Relaxed structures from a DFT study of a regular Hf-O bond near the interface of amorphous HfO2 on amorphous InGa3Zn2O8

They can include metastable forms and reference structures, such as a clean host or a free molecule. Learned potentials proposed many of the starting structures, and made any amorphous part.

A reaction's end (FGa30HHf40In10O160Zn20), relaxed in HSE06:
262
Lattice="11 0 0 0 11 0 0 0 25.96" pbc="T T T"
O 6.296 8.376 0.012
Ga 0.862 4.84 0.225
O 0.922 1.292 0.306
O 4.366 10.972 0.692
O 4.545 5.744 0.76
Ga 1.862 9.194 0.799
O 0.4 8.108 0.88
O 3.517 8.399 0.944
Zn 4.81 1.885 1.01
O 10.286 5.843 0.964
In 9.697 2.47 1.107
O 7.784 9.924 1.28
Zn 7.327 0.806 1.691
O 1.844 5.514 1.696
O 7.209 5.848 1.726
Zn 7.106 7.948 1.774
In 9.819 9.773 1.846
O 1.04 10.387 1.988
Ga 1.458 1.301 2.14
Zn 5.735 4.565 2.09
Ga 4.57 9.77 2.116
O 3.203 2.033 2.213
O 6.27 2.612 2.153
O 0.582 2.992 2.348
Ga 0.511 6.76 2.281
O 9.03 7.767 2.405
O 9.402 0.853 2.453
In 3.519 6.74 2.484
O 8.939 3.741 2.6
Ga 8.916 5.635 2.561
Zn 2.662 3.844 2.696
O 5.262 8.081 2.897
O 5.837 0.038 2.99
O 1.76 7.924 3.024
O 4.259 4.891 3.392
O 3.373 10.178 3.463
Zn 7.574 2.861 3.645
O 10.631 5.786 3.58
Zn 4.087 1.009 3.726
Ga 1.535 9.693 3.769
Ga 0.164 4.037 3.86
O 10.308 9.647 3.996
O 1.211 0.76 4.101
O 8.212 6.053 4.332
In 10.116 0.787 4.507
O 1.904 4.212 4.541
In 9.072 7.96 4.532
Ga 6.79 10.655 4.488
Ga 5.501 7.9 4.734
O 7.135 8.896 4.73
O 8.052 0.977 4.943
O 3.409 6.86 4.869
O 10.271 2.945 5.035
O 6.623 3.57 5.109
Ga 3.445 5.027 5.167
O 3.718 1.959 5.296
Ga 7.224 5.198 5.569
O 1.618 9.264 5.585
O 5.883 6.43 5.715
O 5.887 0.24 5.972
In 1.927 1.287 6.036
Ga 2.769 7.995 6.134
Zn 5.086 2.921 6.188
O 4.577 8.685 6.314
O 9.757 7.902 6.475
O 10.828 0.331 6.567
Zn 0.036 9.324 6.71
Ga 7.465 1.113 6.771
Ga 10.45 3.405 6.802
O 4.065 4.529 6.842
Ga 4.747 10.375 7.097
O 1.061 2.664 7.322
O 10.54 5.147 7.294
O 7.945 5.194 7.288
Zn 5.666 7.218 7.424
O 3.032 10.996 7.374
O 6.332 2.323 7.579
O 9.094 2.329 7.57
Ga 9.126 6.618 7.633
O 2.05 7.425 7.717
O 8.317 10.763 7.777
Ga 9.921 0.646 8.2
O 7.412 7.655 8.209
Zn 0.922 5.896 8.292
O 5.785 10.395 8.591
In 7.692 3.612 8.69
O 0.419 9.81 8.67
Ga 4.202 4.671 8.782
Ga 7.452 9.416 8.844
O 4.546 6.662 8.89
Ga 2.212 10.345 8.899
Zn 1.778 2.667 9.033
Zn 5.479 1.537 9.183
O 3.775 2.875 9.153
O 10.205 6.898 9.218
Ga 2.853 7.393 9.455
O 6.008 4.642 9.555
O 2.376 5.463 9.599
O 3.464 9.18 9.575
O 1.959 0.787 9.963
O 9.908 0.993 10.027
Ga 10.729 8.699 10.022
O 7.182 2.059 10.093
O 8.948 9.323 10.117
In 6.316 6.639 10.201
O 8.862 4.166 10.445
O 6.427 8.83 10.464
O 1.347 7.834 10.601
Ga 9.554 5.871 10.683
Ga 4.871 9.883 10.671
O 4.831 0.702 10.765
O 1.114 3.154 10.76
Ga 8.315 0.943 11.013
Zn 0.493 0.459 11.133
In 3.325 1.999 11.206
O 8.143 6.862 11.158
Ga 1.838 4.806 11.413
Zn 7.251 3.478 11.577
O 3.528 4.02 11.692
O 10.975 5.333 11.687
Ga 7.949 8.814 11.669
O 0.095 9.608 11.84
O 5.082 6.677 11.869
In 10.287 3.15 12.044
O 7.69 10.69 12.196
O 4.531 9.374 12.381
O 8.374 2.103 12.497
Ga 4.714 5.064 12.53
Ga 1.139 8.038 12.491
O 10.995 1.295 12.815
O 2.106 6.323 12.819
O 2.815 0.954 12.913
O 6.206 4.111 12.969
Zn 5.696 8.06 13.197
O 1.264 3.722 13.338
O 10.59 7.419 13.392
O 7.601 8.245 13.352
Zn 10.388 10.421 13.46
Zn 3.459 10.226 13.613
O 9.694 4.218 13.796
Hf 0.242 5.533 13.864
O 2.109 8.621 14.05
Hf 7.408 0.796 14.092
Hf 1.571 1.942 14.106
O 4.284 5.25 14.369
Zn 8.912 7.475 14.534
O 5.728 2.021 14.707
Hf 3.17 6.934 14.719
O 8.929 10.69 14.719
Hf 5.713 4.013 15.042
O 4.909 7.943 14.966
O 0.532 10.803 15.048
O 8.471 2.141 15.323
O 6.123 10.616 15.273
O 1.645 5.688 15.36
O 3.042 2.461 15.485
O 3.297 10.592 15.501
O 7.297 5.065 15.572
O 10.054 5.969 15.595
O 0.421 2.19 15.764
Hf 9.104 4.108 15.792
Hf 9.941 0.862 16.098
Hf 4.587 0.994 16.108
Hf 1.571 9.47 16.145
O 7.935 7.901 16.153
Hf 6.147 8.852 16.443
O 2.684 7.686 16.609
O 10.983 8.131 16.692
O 5.392 3.941 17.021
O 10.934 4.135 17.027
Hf 1.823 3.021 17.144
Hf 0.653 6.223 17.064
O 10.063 10.4 17.489
O 5.922 1.198 17.612
O 5.448 7.189 17.553
O 8.415 4.286 17.694
Hf 9.128 8.498 17.747
Hf 6.816 5.635 17.798
O 3.478 1.888 17.879
O 9.502 1.851 17.868
O 4.918 9.709 17.939
O 7.462 9.684 17.907
O 2.184 10.13 17.856
O 2.148 4.867 18.006
Hf 3.625 8.117 18.469
O 1.037 1.852 18.558
O 8.212 6.848 18.662
Hf 5.259 2.834 18.791
Hf 10.037 3.663 18.875
O 10.727 5.782 18.88
O 1.637 7.575 19.035
Hf 9.969 0.425 19.247
Hf 6.335 10.903 19.198
Hf 2.602 0.52 19.314
O 6.023 4.779 19.404
O 10.122 8.412 19.533
O 3.806 6.48 19.703
O 6.88 2.099 19.796
Hf 1.746 5.668 19.907
O 4.578 0.93 19.991
O 0.684 10.774 20.038
O 3.186 9.485 20.13
O 8.272 10.803 20.119
O 8.823 4.534 20.238
O 0.668 3.926 20.296
O 4.195 3.409 20.435
Hf 9.44 6.52 20.418
O 9.813 2.094 20.46
Hf 0.945 8.815 20.658
O 6.062 9.67 20.872
O 2.301 1.614 21.169
Hf 4.709 5.296 21.156
Hf 7.611 3.245 21.267
O 0.378 6.769 21.276
O 7.975 7.639 21.294
Hf 0.508 2.356 21.524
O 2.614 5.391 21.711
Hf 7.99 9.597 21.779
Hf 4.328 8.993 21.88
O 10.072 9.377 21.853
Hf 4.207 1.965 21.964
O 6.611 4.872 21.967
O 2.492 8.041 22.004
O 5.275 7.131 22.06
F 1.378 10.108 22.384
O 6.234 2.124 22.511
O 9.116 5.697 22.462
O 4.303 10.94 22.54
O 8.696 2.841 22.945
O 4.242 3.906 22.918
Hf 7.214 6.634 22.915
Hf 1.655 6.597 23.04
O 0.481 3.602 23.089
O 0.226 1.093 23.35
O 8.594 10.76 23.423
O 7.142 8.668 23.486
Hf 10.66 10.139 23.561
Hf 9.643 4.408 23.88
O 0.389 8.161 23.893
O 3.142 1.643 24.041
O 4.194 8.93 24.062
Hf 7.147 2.188 24.382
O 3.15 6.312 24.392
O 5.822 5.923 24.493
Hf 1.288 2.304 24.599
O 0.32 5.762 24.558
Hf 4.064 10.878 24.566
O 6.114 0.292 24.7
O 8.513 6.562 24.718
Hf 4.189 4.457 24.776
O 8.047 3.916 25.084
Hf 7.551 9.904 25.101
O 1.956 10.265 25.233
Hf 4.654 7.424 25.342
Hf 10.23 7.373 25.324
O 5.445 2.961 25.403
O 9.623 9.401 25.372
O 2.356 3.875 25.479
O 10.69 3.458 25.558
H 1.535 0.086 25.676
Zn 7.253 5.493 25.822
O 8.24 1.304 25.905
